Relaxed structures from a DFT study of the aqueous cleavage of the Si-N bond of Si(NH2)2F-NHSiH3 (a cluster model of silicon nitride) by F⁻; 2 further explicit waters

They can include metastable forms and fragments. Learned potentials proposed many of the starting structures.

The reactants' complex (2 F, 12 H, 3 N, 2 O and 2 Si atoms, charge -1, singlet), relaxed in B3LYP-D4 in a continuum of water:
21
pbc="F F F"
N -0.065 0.443 2.054
Si -0.548 0.963 0.497
N 0.706 1.97 -0.093
F -1.961 1.794 0.568
N -0.934 -0.32 -0.545
Si -2.426 -0.718 -1.319
F 1.265 -2.016 -0.985
O 1.726 -1.869 1.582
O 2.642 0.163 -1.404
H 0.4 1.112 2.669
H -0.152 -0.978 -0.739
H 1.204 2.561 0.574
H 0.521 2.503 -0.943
H 1.574 -1.977 0.602
H -3.521 -0.98 -0.347
H -2.202 -1.945 -2.124
H -2.903 0.363 -2.221
H 1.19 -1.078 1.806
H -0.733 -0.106 2.596
H 2.065 0.812 -0.945
H 2.153 -0.698 -1.284

The products' complex (2 F, 12 H, 3 N, 2 O and 2 Si atoms, charge -1, singlet), relaxed in B3LYP-D4 in a continuum of water:
21
pbc="F F F"
N -1.573 1.701 2.201
Si -0.302 1.133 1.178
N 0.876 -0.079 1.666
F -1.33 -0.107 0.54
N 0.199 -0.652 -2.192
Si -0.728 -2.069 -1.828
F 0.76 2.393 1.771
O -0.137 1.732 -0.406
O 2.555 -0.678 -0.527
H -2.528 1.372 2.103
H 0.308 -0.425 -3.181
H 2.012 -0.443 0.275
H 1.5 0.185 2.426
H -0.011 0.203 -1.661
H -2.204 -1.879 -1.791
H -0.43 -3.053 -2.903
H -0.308 -2.649 -0.531
H 0.476 2.479 -0.454
H -1.51 2.581 2.702
H 1.867 -0.736 -1.231
H 0.507 -1.012 1.842

An intermediate (2 F, 12 H, 3 N, 2 O and 2 Si atoms, charge -1, singlet), relaxed in B3LYP-D4 in a continuum of water:
21
pbc="F F F"
N 0.523 -1.53 -0.361
Si -0.124 0.377 -0.068
N 0.401 0.231 1.595
F -0.683 1.988 0.181
N -1.706 -0.092 -0.62
Si -3.102 0.918 -0.673
F 3.091 -0.671 -1.053
O 1.014 0.888 -1.177
O 3.292 0.205 1.415
H 1.555 -1.52 -0.446
H -1.862 -1.054 -0.912
H 0.337 -0.675 2.055
H 0.059 0.949 2.231
H 3.322 -0.136 0.481
H -3.502 1.457 0.654
H -2.976 2.077 -1.597
H -4.227 0.078 -1.169
H 1.835 0.325 -1.233
H 0.175 -1.912 -1.245
H 0.259 -2.197 0.369
H 2.32 0.294 1.572

An intermediate (2 F, 12 H, 3 N, 2 O and 2 Si atoms, charge -1, singlet), relaxed in B3LYP-D4 in a continuum of water:
21
pbc="F F F"
N 0.829 1.638 0.941
Si -0.093 0.128 0.942
N 0.221 -1.143 2.079
F -1.258 0.844 2.024
N -1.316 -0.026 -0.311
Si -1.214 -0.984 -1.732
F 2.406 -2.626 0.011
O 1.14 -0.629 -0.205
O -0.226 2.887 -1.313
H 0.203 2.493 -0.497
H 1.539 -0.032 -0.853
H 1.851 -1.741 -0.085
H 0.721 -1.988 1.821
H -2.25 0.292 -0.058
H -0.261 -0.461 -2.749
H -2.564 -0.975 -2.368
H -0.859 -2.412 -1.503
H 1.838 1.559 0.822
H 0.64 2.264 1.723
H -0.906 2.228 -1.52
H -0.44 -1.316 2.831

An intermediate (2 F, 12 H, 3 N, 2 O and 2 Si atoms, charge -1, singlet), relaxed in B3LYP-D4 in a continuum of water:
21
pbc="F F F"
N -1.946 -1.126 0.461
Si -0.576 0.396 0.395
N 0.684 1.72 0.576
F 0.521 -0.845 0.98
N -0.149 -0.079 -1.293
Si 0.925 -1.306 -1.774
F -1.065 0.652 2.056
O -1.903 1.414 -0.179
O 3.011 0.676 1.374
H -2.535 -1.109 -0.373
H -0.622 0.428 -2.037
H 2.123 1.104 1.063
H 0.4 2.437 1.246
H 2.769 -0.26 1.437
H 0.549 -2.681 -1.323
H 0.954 -1.354 -3.268
H 2.341 -1.123 -1.337
H -2.255 1.956 0.539
H -1.494 -2.043 0.496
H -2.562 -1.061 1.274
H 0.828 2.205 -0.31

An intermediate (2 F, 12 H, 3 N, 2 O and 2 Si atoms, charge -1, singlet), relaxed in B3LYP-D4 in a continuum of water:
21
pbc="F F F"
N -2.01 1.297 0.172
Si -0.85 0.235 -0.688
N 0.461 -0.911 -1.57
F -1.383 -1.168 0.174
N 0.554 0.416 0.785
Si 0.355 -0.582 2.239
F -0.039 1.564 -1.421
O -1.865 -0.083 -2.074
O 2.898 -0.367 -0.373
H -2.341 0.948 1.07
H 0.558 1.41 1.033
H 0.236 -1.9 -1.443
H 0.451 -0.736 -2.577
H 1.524 0.224 0.379
H 0.625 -1.994 1.898
H 1.363 -0.143 3.241
H -0.986 -0.401 2.831
H -2.709 0.367 -1.936
H -1.702 2.258 0.309
H 3.411 0.324 -0.817
H 1.45 -0.758 -1.232

An intermediate (2 F, 12 H, 3 N, 2 O and 2 Si atoms, charge -1, singlet), relaxed in B3LYP-D4 in a continuum of water:
21
pbc="F F F"
N -0.851 -0.674 -1.337
Si 0.431 -0.321 -0.185
N 0.626 1.332 0.411
F -0.687 -0.642 1.133
N 1.473 -1.593 0.412
Si 1.217 -2.575 1.796
F 1.519 0.029 -1.501
O -1.056 3.34 -0.449
O -2.451 1.519 -2.063
H -0.537 -0.982 -2.256
H -1.571 -1.313 -1.002
H -0.463 2.587 -0.134
H 0.489 1.431 1.416
H 2.327 -1.763 -0.114
H -0.01 -3.417 1.731
H 1.148 -1.82 3.077
H 2.376 -3.507 1.904
H -1.549 3.615 0.339
H 1.517 1.763 0.164
H -2.065 2.252 -1.536
H -1.883 0.74 -1.805

An intermediate (2 F, 12 H, 3 N, 2 O and 2 Si atoms, charge -1, singlet), relaxed in B3LYP-D4 in a continuum of water:
21
pbc="F F F"
N -1.972 1.364 0.179
Si -0.838 0.255 -0.7
N 0.487 -0.832 -1.37
F -1.426 -1.079 0.255
N 0.505 0.594 0.959
Si 0.482 -0.614 2.25
F -0.033 1.626 -1.393
O -1.875 -0.058 -2.092
O 2.959 -0.687 -0.376
H -2.214 2.203 -0.347
H 0.201 1.511 1.295
H 0.193 -1.81 -1.345
H 0.634 -0.62 -2.359
H 1.448 0.703 0.574
H 0.785 -1.95 1.7
H 1.533 -0.287 3.253
H -0.826 -0.574 2.935
H -2.709 0.424 -2.011
H -2.844 0.917 0.461
H 3.504 -0.327 -1.09
H 2.008 -0.757 -0.777

An intermediate (2 F, 12 H, 3 N, 2 O and 2 Si atoms, charge -1, singlet), relaxed in B3LYP-D4 in a continuum of water:
21
pbc="F F F"
N -0.667 0.53 2.425
Si -0.258 0.442 0.748
N 0.978 1.466 0.029
F -1.503 1.564 0.318
N -0.971 -0.77 -0.283
Si -2.304 -0.547 -1.343
F 2.272 -1.952 -0.542
O 1.093 -0.85 1.195
O 1.854 0.068 -2.286
H -1.236 1.297 2.77
H -0.537 -1.689 -0.316
H 1.907 1.441 0.449
H 0.709 2.439 -0.113
H 1.654 -1.364 0.383
H -3.588 -0.244 -0.653
H -2.498 -1.824 -2.085
H -2.098 0.524 -2.356
H 1.74 -0.559 1.855
H -0.097 0.12 3.158
H 1.488 0.655 -1.574
H 2.062 -0.749 -1.777
